Relaxed structures from a DFT study of these cases:
- Si in place of one Ir atom 0.3 Å below the Al/Ir-terminated IrAl(110) surface
- Si in place of one Ir atom 2.3 Å below the Al/Ir-terminated IrAl(110) surface
- Si in place of one Ir atom 4.4 Å below the Al/Ir-terminated IrAl(110) surface

They can include metastable forms, forms that only their symmetry keeps from distorting, and reference structures, such as a clean host or a free molecule. Many lattices were held, and may come from another functional. Learned potentials proposed many of the starting structures, and made any amorphous part.

A slab (24 Al, 23 Ir and 1 Si atoms), relaxed in rev-vdW-DF2 with the first 16 atoms held:
48
Lattice="7.3646 0 0 -2.4549 6.9434 0 0 0 24.1" pbc="T T F"
Al 3.682 0 5.5
Ir 6.137 0.868 5.5
Al 1.227 1.736 5.5
Ir 3.682 2.604 5.5
Al -1.227 3.472 5.5
Ir 1.227 4.34 5.5
Al 3.682 5.207 5.5
Ir -1.227 6.075 5.5
Al 0 0 7.626
Ir 2.455 0.868 7.626
Al 4.91 1.736 7.626
Ir 0 2.604 7.626
Al 2.455 3.472 7.626
Ir 4.91 4.34 7.626
Al 0 5.207 7.626
Ir 2.455 6.075 7.626
Al 3.672 0.007 9.733
Al 1.237 1.729 9.733
Al -1.218 3.465 9.721
Al 3.673 5.214 9.721
Ir 6.137 0.868 9.764
Ir 3.686 2.608 9.765
Ir 1.227 4.339 9.764
Ir -1.231 6.07 9.765
Ir 4.91 4.339 11.832
Al 0.013 0.005 11.913
Ir 2.455 0.867 11.89
Al 4.896 1.73 11.913
Ir 0.015 2.592 11.853
Al 2.454 3.457 11.913
Al 0 5.222 11.913
Ir 2.439 6.086 11.853
Al -1.228 3.472 13.882
Al 3.682 5.207 13.882
Ir 6.136 0.868 14.005
Ir 3.706 2.638 14.031
Ir 1.227 4.339 14.005
Ir -1.252 6.041 14.03
Al 1.182 1.767 14.091
Al 1.271 6.912 14.092
Ir 2.454 0.867 16.014
Ir -0.467 2.932 16.088
Si 4.908 4.337 16.115
Ir 2.919 5.745 16.088
Al 0.051 0.322 16.34
Al 4.857 1.41 16.342
Al 2.165 3.314 16.342
Al 0.286 5.364 16.34

A slab (24 Al, 23 Ir and 1 Si atoms), relaxed in rev-vdW-DF2 with the first 16 atoms held:
48
Lattice="7.3646 0 0 -2.4549 6.9434 0 0 0 24.1" pbc="T T F"
Al 3.682 0 5.5
Ir 6.137 0.868 5.5
Al 1.227 1.736 5.5
Ir 3.682 2.604 5.5
Al -1.227 3.472 5.5
Ir 1.227 4.34 5.5
Al 3.682 5.207 5.5
Ir -1.227 6.075 5.5
Al 0 0 7.626
Ir 2.455 0.868 7.626
Al 4.91 1.736 7.626
Ir 0 2.604 7.626
Al 2.455 3.472 7.626
Ir 4.91 4.34 7.626
Al 0 5.207 7.626
Ir 2.455 6.075 7.626
Al 1.225 1.733 9.735
Al -1.224 3.475 9.734
Al 3.685 5.211 9.735
Ir -1.228 6.076 9.723
Al 1.225 6.939 9.734
Ir 6.128 0.874 9.763
Ir 3.68 2.605 9.77
Ir 1.24 4.331 9.766
Al 7.344 0.015 11.889
Ir 2.444 0.856 11.855
Al 4.857 1.773 11.94
Ir 0.001 2.601 11.861
Ir 4.918 4.354 11.856
Al 0.001 5.207 11.871
Ir 2.458 6.075 11.861
Al 2.522 3.424 11.983
Ir 1.235 4.334 13.936
Ir 6.059 0.923 13.975
Al 1.258 1.751 14.019
Al -1.154 3.513 13.989
Al 3.678 5.174 14.019
Ir -1.268 6.104 13.969
Al 1.213 6.861 13.989
Si 3.937 2.424 14.638
Ir 2.587 0.943 16.01
Ir 0.025 2.594 16.037
Ir 4.883 4.192 16.01
Ir 2.472 6.055 16.037
Al 0.008 5.202 16.246
Al -2.429 6.925 16.213
Al 2.343 3.551 16.535
Al 5.139 1.574 16.798

A slab (24 Al, 23 Ir and 1 Si atoms), relaxed in rev-vdW-DF2 with the first 16 atoms held:
48
Lattice="7.3646 0 0 -2.4549 6.9434 0 0 0 24.1" pbc="T T F"
Al 3.682 0 5.5
Ir 6.137 0.868 5.5
Al 1.227 1.736 5.5
Ir 3.682 2.604 5.5
Al -1.227 3.472 5.5
Ir 1.227 4.34 5.5
Al 3.682 5.207 5.5
Ir -1.227 6.075 5.5
Al 0 0 7.626
Ir 2.455 0.868 7.626
Al 4.91 1.736 7.626
Ir 0 2.604 7.626
Al 2.455 3.472 7.626
Ir 4.91 4.34 7.626
Al 0 5.207 7.626
Ir 2.455 6.075 7.626
Al 3.683 0.003 9.736
Al 1.228 1.739 9.74
Al -1.217 3.473 9.734
Al 3.681 5.217 9.731
Ir -1.225 6.081 9.723
Ir 6.129 0.882 9.766
Ir 3.685 2.608 9.765
Ir 1.243 4.335 9.764
Ir 4.917 4.359 11.839
Al 0.012 0.009 11.866
Ir 2.465 0.874 11.862
Ir 0.008 2.613 11.864
Al 0.006 5.214 11.863
Ir 2.455 6.082 11.86
Al 4.857 1.787 11.982
Al 2.515 3.437 11.984
Ir 6.18 0.873 13.937
Al 3.69 5.139 13.949
Al 3.715 0.1 14.008
Al 1.31 1.764 14.01
Al 5.994 3.444 13.977
Ir 1.206 4.315 13.969
Ir -1.186 6.095 13.955
Si 2.55 3.461 15.892
Ir -0.055 2.649 16.048
Ir 4.836 4.305 16.004
Ir 2.454 6.011 15.976
Ir 2.437 0.921 16.107
Al 4.852 6.902 16.139
Al 4.903 1.701 16.2
Al -0.01 5.218 16.217
Al 1.183 1.89 17.993

A slab (24 Al, 23 Ir and 1 Si atoms), relaxed in rev-vdW-DF2 with the first 16 atoms held:
48
Lattice="7.3646 0 0 -2.4549 6.9434 0 0 0 24.1" pbc="T T F"
Al 3.682 0 5.5
Ir 6.137 0.868 5.5
Al 1.227 1.736 5.5
Ir 3.682 2.604 5.5
Al -1.227 3.472 5.5
Ir 1.227 4.34 5.5
Al 3.682 5.207 5.5
Ir -1.227 6.075 5.5
Al 0 0 7.626
Ir 2.455 0.868 7.626
Al 4.91 1.736 7.626
Ir 0 2.604 7.626
Al 2.455 3.472 7.626
Ir 4.91 4.34 7.626
Al 0 5.207 7.626
Ir 2.455 6.075 7.626
Al -1.221 3.467 9.739
Al 3.677 5.211 9.739
Al 3.661 0.016 9.753
Ir 6.137 0.868 9.76
Al 1.25 1.72 9.753
Ir 3.686 2.609 9.762
Ir 1.228 4.339 9.76
Ir -1.231 6.07 9.761
Al 4.956 1.766 11.877
Ir 0.066 2.557 11.872
Al 2.469 3.525 11.877
Ir 4.911 4.339 11.873
Al -0.013 5.152 11.876
Ir 2.39 6.121 11.873
Al 4.862 6.912 11.876
Si 2.454 0.866 12.096
Ir 6.138 0.868 13.949
Ir 3.639 2.542 13.893
Ir 1.228 4.34 13.949
Ir -1.182 6.138 13.891
Al 6.127 3.48 14.057
Al 3.694 5.2 14.057
Al 1.169 1.778 14.178
Al 1.288 6.901 14.178
Ir 4.908 4.337 16.036
Ir 2.455 0.866 16.092
Ir -0.047 2.633 16.099
Ir 2.499 6.04 16.099
Al 0.011 0.005 16.339
Al 4.897 1.724 16.339
Al 2.45 3.455 16.339
Al 0.002 5.218 16.339
